Relaxed structures from a DFT study of SiI3CH3 adsorbed on Si-terminated TiSi(210) (axes b < c < a)

They can include metastable forms and reference structures, such as a clean host or a free molecule. Learned potentials proposed many of the starting structures, and made any amorphous part.

A slab (CH3I3Si33Ti32), relaxed in rev-vdW-DF2 with the first 36 atoms held:
72
Lattice="10.9641 0 0 -4.5495 8.8918 0 0 0 27.5" pbc="T T F"
Si -0.157 1.901 6
Si 4.657 3.206 6
Si -2.432 6.347 6
Si 2.382 7.652 6
Ti 2.087 3.151 6.142
Ti 6.984 4.295 6.142
Ti -0.188 7.597 6.142
Ti 4.709 8.741 6.142
Ti 1.447 0.019 6.636
Ti 6.344 1.162 6.636
Ti -0.828 4.465 6.636
Ti 4.069 5.608 6.636
Si 3.774 1.107 6.778
Si 8.588 2.413 6.778
Si 1.499 5.553 6.778
Si 6.313 6.859 6.778
Si 8.401 0.67 8.426
Si 2.251 1.975 8.426
Si 6.126 5.116 8.426
Si -0.024 6.421 8.426
Ti -0.319 1.92 8.568
Ti 4.578 3.064 8.568
Ti -2.594 6.366 8.568
Ti 2.303 7.51 8.568
Ti 7.73 3.234 9.062
Ti 1.663 4.377 9.062
Ti 5.455 7.68 9.062
Ti -0.612 8.823 9.062
Si 6.182 1.181 9.204
Si -0.907 4.322 9.204
Si 3.907 5.627 9.204
Si -3.182 8.768 9.204
Si -0.155 0.744 10.852
Si 3.72 3.885 10.852
Si -2.43 5.19 10.852
Si 1.445 8.331 10.852
Ti 8.232 0.69 11.033
Ti 2.163 1.84 11.036
Ti 5.965 5.124 11.037
Ti -0.09 6.27 11.001
Ti 5.33 2.009 11.496
Ti -0.734 3.144 11.512
Ti 3.046 6.442 11.533
Ti -3.026 7.597 11.464
Si 5.356 7.564 11.634
Si -0.755 8.821 11.589
Si 7.642 3.11 11.671
Si 1.52 4.373 11.675
Ti -0.199 0.642 13.336
Ti -2.489 5.068 13.349
Si -1.034 7.149 13.294
Ti 3.61 3.904 13.359
Ti 1.267 8.326 13.39
Si 3.908 8.351 13.43
Si 6.193 3.897 13.517
Si 1.315 2.739 13.551
Ti 2.938 0.817 13.756
Ti 5.688 6.348 13.833
Ti 7.881 1.851 13.926
Ti 0.654 5.32 13.885
Si -3.153 7.665 14.136
Si 5.212 1.841 14.156
Si -0.927 3.198 14.186
Si 3.058 6.256 14.314
I 0.355 7.196 16.099
Si 3.285 7.105 16.588
I 8.098 0.833 16.71
I 5.839 6.314 16.69
H 2.631 5.482 18.336
C 2.87 6.558 18.36
H 2.004 7.105 18.754
H 3.739 6.708 19.015

A slab (CH3I3Si33Ti32), relaxed in rev-vdW-DF2 with the first 36 atoms held:
72
Lattice="10.9641 0 0 -4.5495 8.8918 0 0 0 27.5" pbc="T T F"
Si -0.157 1.901 6
Si 4.657 3.206 6
Si -2.432 6.347 6
Si 2.382 7.652 6
Ti 2.087 3.151 6.142
Ti 6.984 4.295 6.142
Ti -0.188 7.597 6.142
Ti 4.709 8.741 6.142
Ti 1.447 0.019 6.636
Ti 6.344 1.162 6.636
Ti -0.828 4.465 6.636
Ti 4.069 5.608 6.636
Si 3.774 1.107 6.778
Si 8.588 2.413 6.778
Si 1.499 5.553 6.778
Si 6.313 6.859 6.778
Si 8.401 0.67 8.426
Si 2.251 1.975 8.426
Si 6.126 5.116 8.426
Si -0.024 6.421 8.426
Ti -0.319 1.92 8.568
Ti 4.578 3.064 8.568
Ti -2.594 6.366 8.568
Ti 2.303 7.51 8.568
Ti 7.73 3.234 9.062
Ti 1.663 4.377 9.062
Ti 5.455 7.68 9.062
Ti -0.612 8.823 9.062
Si 6.182 1.181 9.204
Si -0.907 4.322 9.204
Si 3.907 5.627 9.204
Si -3.182 8.768 9.204
Si -0.155 0.744 10.852
Si 3.72 3.885 10.852
Si -2.43 5.19 10.852
Si 1.445 8.331 10.852
Ti 8.232 0.693 11.04
Ti 2.169 1.833 11.023
Ti 5.955 5.138 11.033
Ti -0.102 6.271 11.017
Ti 5.323 2.008 11.507
Ti -0.745 3.139 11.476
Ti 3.057 6.446 11.511
Ti -3.02 7.587 11.472
Si 7.621 3.146 11.632
Si -0.758 8.81 11.588
Si 1.506 4.366 11.666
Si 5.357 7.56 11.656
Ti -0.197 0.613 13.331
Ti 1.311 8.411 13.333
Ti 3.573 3.873 13.401
Ti -2.443 5.07 13.411
Si -0.952 7.214 13.398
Si 1.29 2.706 13.475
Si 6.18 3.938 13.537
Si 3.913 8.391 13.5
Ti 2.935 0.826 13.738
Ti 7.816 1.888 13.762
Ti 0.544 5.223 13.922
Ti 5.608 6.375 13.922
Si -0.958 3.03 14.093
Si 2.849 6.316 14.107
Si -3.166 7.663 14.109
Si 5.228 1.839 14.166
I -0.968 5.436 16.274
Si 3.531 6.071 16.297
I 3.012 3.672 16.826
I 6.02 6.207 16.828
H 3.029 8.245 17.329
H 1.632 7.129 17.451
C 2.725 7.209 17.549
H 3.028 6.948 18.572

A slab (CH3I3Si33Ti32), relaxed in rev-vdW-DF2 with the first 36 atoms held:
72
Lattice="10.9641 0 0 -4.5495 8.8918 0 0 0 27.5" pbc="T T F"
Si -0.157 1.901 6
Si 4.657 3.206 6
Si -2.432 6.347 6
Si 2.382 7.652 6
Ti 2.087 3.151 6.142
Ti 6.984 4.295 6.142
Ti -0.188 7.597 6.142
Ti 4.709 8.741 6.142
Ti 1.447 0.019 6.636
Ti 6.344 1.162 6.636
Ti -0.828 4.465 6.636
Ti 4.069 5.608 6.636
Si 3.774 1.107 6.778
Si 8.588 2.413 6.778
Si 1.499 5.553 6.778
Si 6.313 6.859 6.778
Si 8.401 0.67 8.426
Si 2.251 1.975 8.426
Si 6.126 5.116 8.426
Si -0.024 6.421 8.426
Ti -0.319 1.92 8.568
Ti 4.578 3.064 8.568
Ti -2.594 6.366 8.568
Ti 2.303 7.51 8.568
Ti 7.73 3.234 9.062
Ti 1.663 4.377 9.062
Ti 5.455 7.68 9.062
Ti -0.612 8.823 9.062
Si 6.182 1.181 9.204
Si -0.907 4.322 9.204
Si 3.907 5.627 9.204
Si -3.182 8.768 9.204
Si -0.155 0.744 10.852
Si 3.72 3.885 10.852
Si -2.43 5.19 10.852
Si 1.445 8.331 10.852
Ti 8.24 0.685 11.027
Ti 2.175 1.834 11.005
Ti 5.955 5.129 11.042
Ti -0.111 6.273 11.027
Ti 5.334 2.006 11.489
Ti -0.73 3.148 11.461
Ti 3.046 6.449 11.511
Ti -3.026 7.592 11.479
Si 7.637 3.133 11.629
Si 5.348 7.565 11.619
Si -0.759 8.823 11.63
Si 1.517 4.386 11.678
Ti -0.204 0.592 13.333
Ti 1.351 8.298 13.34
Si 1.282 2.682 13.364
Ti 3.606 3.867 13.409
Si -0.959 7.213 13.407
Ti -2.437 5.052 13.451
Si 3.918 8.31 13.527
Si 6.22 3.895 13.567
Ti 7.895 1.849 13.731
Ti 5.591 6.322 13.761
Ti 2.965 0.859 13.864
Ti 0.578 5.198 13.991
Si 5.385 1.728 14.064
Si -0.923 3.044 14.098
Si -3.199 7.649 14.134
Si 2.939 6.236 14.215
I 3.324 2.596 16.142
I -1.454 5.726 16.22
Si 0.996 4.165 16.382
I -0.291 2.203 17.445
H 2.52 5.726 17.572
C 1.692 5.079 17.903
H 0.919 5.71 18.361
H 2.061 4.372 18.658

A slab (CH3I3Si33Ti32), relaxed in rev-vdW-DF2 with the first 36 atoms held:
72
Lattice="10.9641 0 0 -4.5495 8.8918 0 0 0 27.5" pbc="T T F"
Si -0.157 1.901 6
Si 4.657 3.206 6
Si -2.432 6.347 6
Si 2.382 7.652 6
Ti 2.087 3.151 6.142
Ti 6.984 4.295 6.142
Ti -0.188 7.597 6.142
Ti 4.709 8.741 6.142
Ti 1.447 0.019 6.636
Ti 6.344 1.162 6.636
Ti -0.828 4.465 6.636
Ti 4.069 5.608 6.636
Si 3.774 1.107 6.778
Si 8.588 2.413 6.778
Si 1.499 5.553 6.778
Si 6.313 6.859 6.778
Si 8.401 0.67 8.426
Si 2.251 1.975 8.426
Si 6.126 5.116 8.426
Si -0.024 6.421 8.426
Ti -0.319 1.92 8.568
Ti 4.578 3.064 8.568
Ti -2.594 6.366 8.568
Ti 2.303 7.51 8.568
Ti 7.73 3.234 9.062
Ti 1.663 4.377 9.062
Ti 5.455 7.68 9.062
Ti -0.612 8.823 9.062
Si 6.182 1.181 9.204
Si -0.907 4.322 9.204
Si 3.907 5.627 9.204
Si -3.182 8.768 9.204
Si -0.155 0.744 10.852
Si 3.72 3.885 10.852
Si -2.43 5.19 10.852
Si 1.445 8.331 10.852
Ti 8.238 0.683 11.03
Ti 2.168 1.834 11.022
Ti 5.958 5.134 11.018
Ti -0.103 6.277 11.025
Ti 5.328 2.012 11.498
Ti -0.732 3.14 11.469
Ti 3.045 6.447 11.498
Ti -3.028 7.594 11.496
Si 7.636 3.134 11.615
Si -0.764 8.826 11.644
Si 1.517 4.367 11.66
Si 5.352 7.552 11.653
Ti -0.187 0.596 13.34
Ti 1.347 8.373 13.342
Ti 3.616 3.928 13.354
Ti -2.412 5.048 13.407
Si -0.928 7.205 13.428
Si 1.341 2.703 13.499
Si 6.218 3.922 13.491
Si 3.916 8.344 13.516
Ti 7.849 1.872 13.743
Ti 2.991 0.839 13.922
Ti 0.612 5.245 13.878
Ti 5.546 6.312 13.905
Si 5.291 1.854 14.145
Si -0.928 3.019 14.055
Si -3.182 7.564 14.148
Si 2.894 6.286 14.164
I -0.968 5.2 16.197
Si -3.579 8.098 16.4
H 9.641 0.309 16.477
H -0.021 1.539 16.631
I 3.149 0.897 16.708
I 5.544 5.963 16.654
C 10.632 0.521 16.899
H 10.558 0.46 17.998
